Relaxed surfaces of TiVO4 (C2221)

Miller indices refer to the conventional cell with roughly a = 5.4 Å, b = 9.7 Å, c = 5.4 Å. A slab's termination, or an adsorbate's site, needn't be the most stable one. Unless it was free, the lattice is the bulk crystal's, which may come from another functional.

A (101) slab with H added as an adsorbate (HO32Ti8V8, net moment 9 μB), relaxed in r2SCAN+U with the first 12 atoms held:
49
Lattice="7.4945 0 0 0 9.6071 0 0 0 20.4659" pbc="T T F"
O 2.798 9.176 5.935
O 6.545 9.175 5.933
O 2.812 5.527 6.079
O 6.546 5.53 6.076
O 0.931 1.854 6.163
O 4.674 1.857 6.163
O 0.926 7.622 6.214
O 4.672 7.623 6.237
V 2.794 7.193 6.431
V 6.547 7.194 6.43
Ti 0.925 9.558 6.36
Ti 4.672 9.554 6.362
V 0.934 2.42 7.788
V 4.67 2.426 7.787
O 0.926 4.352 7.828
O 4.679 4.373 7.78
Ti 2.799 4.808 7.919
Ti 6.55 4.783 7.913
O 2.8 2.846 7.96
O 6.552 2.84 7.967
O 0.927 0.264 8.099
O 4.679 0.286 8.088
O 2.624 6.805 8.185
O 6.691 6.835 8.209
O 0.95 2.005 9.796
O 4.665 2.004 9.779
O 2.912 5.065 9.849
O 6.455 5.053 9.833
O 4.7 7.654 9.934
Ti 4.677 0.039 10.072
Ti 0.945 0.1 10.103
V 2.885 7.191 10.104
V 6.459 7.208 10.093
O 2.787 9.176 10.08
O 6.586 9.153 10.071
O 0.929 7.553 10.49
H 0.943 7.381 11.446
V 0.94 2.427 11.576
V 4.663 2.391 11.557
Ti 2.827 4.799 11.631
Ti 6.519 4.763 11.601
O 2.8 2.784 11.842
O 6.545 2.796 11.794
O 6.47 6.605 11.806
O 0.912 0.724 11.895
O 4.691 0.687 11.857
O 2.837 6.561 11.903
O 0.916 4.372 11.965
O 4.682 4.322 12.059

A (101) slab with H added as an adsorbate (HO32Ti8V8, net moment 9 μB), relaxed in r2SCAN+U with the first 12 atoms held:
49
Lattice="7.4945 0 0 0 9.6071 0 0 0 20.4659" pbc="T T F"
O 2.798 9.176 5.935
O 6.545 9.175 5.933
O 2.812 5.527 6.079
O 6.546 5.53 6.076
O 0.931 1.854 6.163
O 4.674 1.857 6.163
O 0.926 7.622 6.214
O 4.672 7.623 6.237
V 2.794 7.193 6.431
V 6.547 7.194 6.43
Ti 0.925 9.558 6.36
Ti 4.672 9.554 6.362
V 0.924 2.424 7.789
V 4.675 2.43 7.785
O 0.93 4.356 7.839
O 4.669 4.375 7.783
O 6.55 2.849 7.937
Ti 2.802 4.804 7.912
Ti 6.552 4.81 7.913
O 2.799 2.843 7.988
O 0.929 0.265 8.1
O 4.653 0.294 8.09
O 2.662 6.813 8.214
O 6.711 6.799 8.182
O 0.863 2 9.799
O 4.734 2.005 9.784
O 6.419 5.048 9.862
O 2.887 5.061 9.855
O 4.645 7.666 9.907
Ti 4.678 0.032 10.059
Ti 0.893 0.092 10.09
V 6.439 7.159 10.098
O 2.753 9.135 10.077
O 6.556 9.194 10.09
V 2.885 7.201 10.17
O 0.909 7.533 10.45
H 0.835 7.386 11.411
V 0.899 2.411 11.578
V 4.711 2.378 11.557
Ti 2.832 4.71 11.598
Ti 6.527 4.808 11.645
O 2.809 2.79 11.735
O 2.916 6.621 11.81
O 0.962 0.717 11.895
O 4.627 0.683 11.858
O 6.553 2.778 11.881
O 6.546 6.56 11.932
O 0.946 4.37 11.981
O 4.668 4.318 12.077

A (101) slab with H added as an adsorbate (HO32Ti8V8, net moment 9 μB), relaxed in r2SCAN+U with the first 12 atoms held:
49
Lattice="7.4945 0 0 0 9.6071 0 0 0 20.4659" pbc="T T F"
O 2.798 9.176 5.935
O 6.545 9.175 5.933
O 2.812 5.527 6.079
O 6.546 5.53 6.076
O 0.931 1.854 6.163
O 4.674 1.857 6.163
O 0.926 7.622 6.214
O 4.672 7.623 6.237
V 2.794 7.193 6.431
V 6.547 7.194 6.43
Ti 0.925 9.558 6.36
Ti 4.672 9.554 6.362
V 0.94 2.447 7.79
V 4.663 2.447 7.788
O 0.926 4.378 7.829
O 4.679 4.379 7.834
O 2.802 2.87 7.926
Ti 2.804 4.844 7.917
Ti 6.551 4.821 7.908
O 6.55 2.85 7.985
O 0.993 0.254 8.113
O 4.604 0.261 8.114
O 2.783 6.803 8.175
O 6.554 6.816 8.193
O 1.008 2.003 9.762
O 4.594 2.003 9.764
O 2.806 5.089 9.911
O 6.549 5.119 9.863
O 0.944 7.711 10.003
O 4.656 7.71 9.993
Ti 0.866 0.033 10.061
Ti 4.735 0.035 10.059
O 6.548 9.228 10.113
V 2.802 7.122 10.196
V 6.548 7.234 10.164
O 2.802 9.257 10.611
V 0.952 2.421 11.53
V 4.65 2.42 11.532
O 6.548 2.838 11.617
Ti 6.548 4.746 11.606
H 2.802 9.396 11.573
Ti 2.802 4.823 11.701
O 6.546 6.683 11.787
O 0.827 0.748 11.891
O 4.775 0.748 11.892
O 2.801 2.78 11.852
O 2.801 6.575 12.018
O 0.907 4.357 12.059
O 4.695 4.356 12.063

A (101) slab with H added as an adsorbate (HO32Ti8V8, net moment 9 μB), relaxed in r2SCAN+U with the first 12 atoms held:
49
Lattice="7.4945 0 0 0 9.6071 0 0 0 20.4659" pbc="T T F"
O 2.798 9.176 5.935
O 6.545 9.175 5.933
O 2.812 5.527 6.079
O 6.546 5.53 6.076
O 0.931 1.854 6.163
O 4.674 1.857 6.163
O 0.926 7.622 6.214
O 4.672 7.623 6.237
V 2.794 7.193 6.431
V 6.547 7.194 6.43
Ti 0.925 9.558 6.36
Ti 4.672 9.554 6.362
V 0.93 2.426 7.773
V 4.67 2.417 7.81
O 0.927 4.366 7.789
O 4.675 4.356 7.816
Ti 2.8 4.81 7.9
Ti 6.55 4.8 7.895
O 2.796 2.843 7.968
O 6.552 2.836 7.982
O 0.936 0.333 8.103
O 4.67 0.264 8.085
O 2.76 6.786 8.197
O 6.576 6.781 8.192
O 4.652 1.936 9.811
O 0.945 2.13 9.834
O 2.802 5.038 9.859
O 6.547 5.037 9.852
O 0.929 7.638 10.035
O 4.668 7.598 9.961
O 6.534 9.126 10.049
Ti 4.669 9.57 10.031
V 6.544 7.207 10.137
O 2.816 9.154 10.141
Ti 0.92 9.572 10.137
V 2.802 7.215 10.17
V 0.919 2.454 11.505
V 4.671 2.479 11.578
Ti 2.808 4.749 11.602
Ti 6.535 4.761 11.599
O 0.844 0.635 11.814
O 2.791 6.644 11.799
O 6.547 6.657 11.782
O 4.825 0.468 11.919
O 2.78 2.794 11.942
O 6.556 2.807 11.945
O 0.919 4.403 11.977
O 4.668 4.482 11.988
H 5.686 0.248 12.299

A (101) slab with H added as an adsorbate (HO32Ti8V8, net moment 9 μB), relaxed in r2SCAN+U with the first 12 atoms held:
49
Lattice="7.4945 0 0 0 9.6071 0 0 0 20.4659" pbc="T T F"
O 2.798 9.176 5.935
O 6.545 9.175 5.933
O 2.812 5.527 6.079
O 6.546 5.53 6.076
O 0.931 1.854 6.163
O 4.674 1.857 6.163
O 0.926 7.622 6.214
O 4.672 7.623 6.237
V 2.794 7.193 6.431
V 6.547 7.194 6.43
Ti 0.925 9.558 6.36
Ti 4.672 9.554 6.362
V 0.936 2.428 7.797
V 4.661 2.426 7.792
O 0.923 4.378 7.842
O 4.67 4.375 7.825
O 2.798 2.865 7.943
Ti 2.8 4.835 7.916
Ti 6.542 4.793 7.9
O 6.544 2.851 7.966
O 0.948 0.262 8.096
O 4.647 0.262 8.097
O 2.787 6.808 8.213
O 6.563 6.824 8.177
O 0.959 2.005 9.764
O 4.628 1.994 9.77
O 2.804 5.08 9.894
O 6.489 5.088 9.885
V 6.527 7.195 10.045
Ti 4.692 0 10.067
O 4.663 7.626 10.13
O 0.929 7.654 10.116
O 6.54 9.26 10.071
Ti 0.901 9.602 10.058
V 2.789 7.246 10.247
O 2.8 9.165 10.169
V 0.938 2.376 11.531
V 4.658 2.374 11.538
Ti 2.79 4.744 11.626
Ti 6.525 4.712 11.618
O 6.546 2.817 11.705
O 2.803 2.803 11.77
O 0.9 0.718 11.898
O 4.703 0.719 11.903
O 2.757 6.632 11.875
O 0.925 4.344 12.049
O 4.672 4.37 12.059
O 6.681 6.623 12.051
H 7.398 7.033 12.544
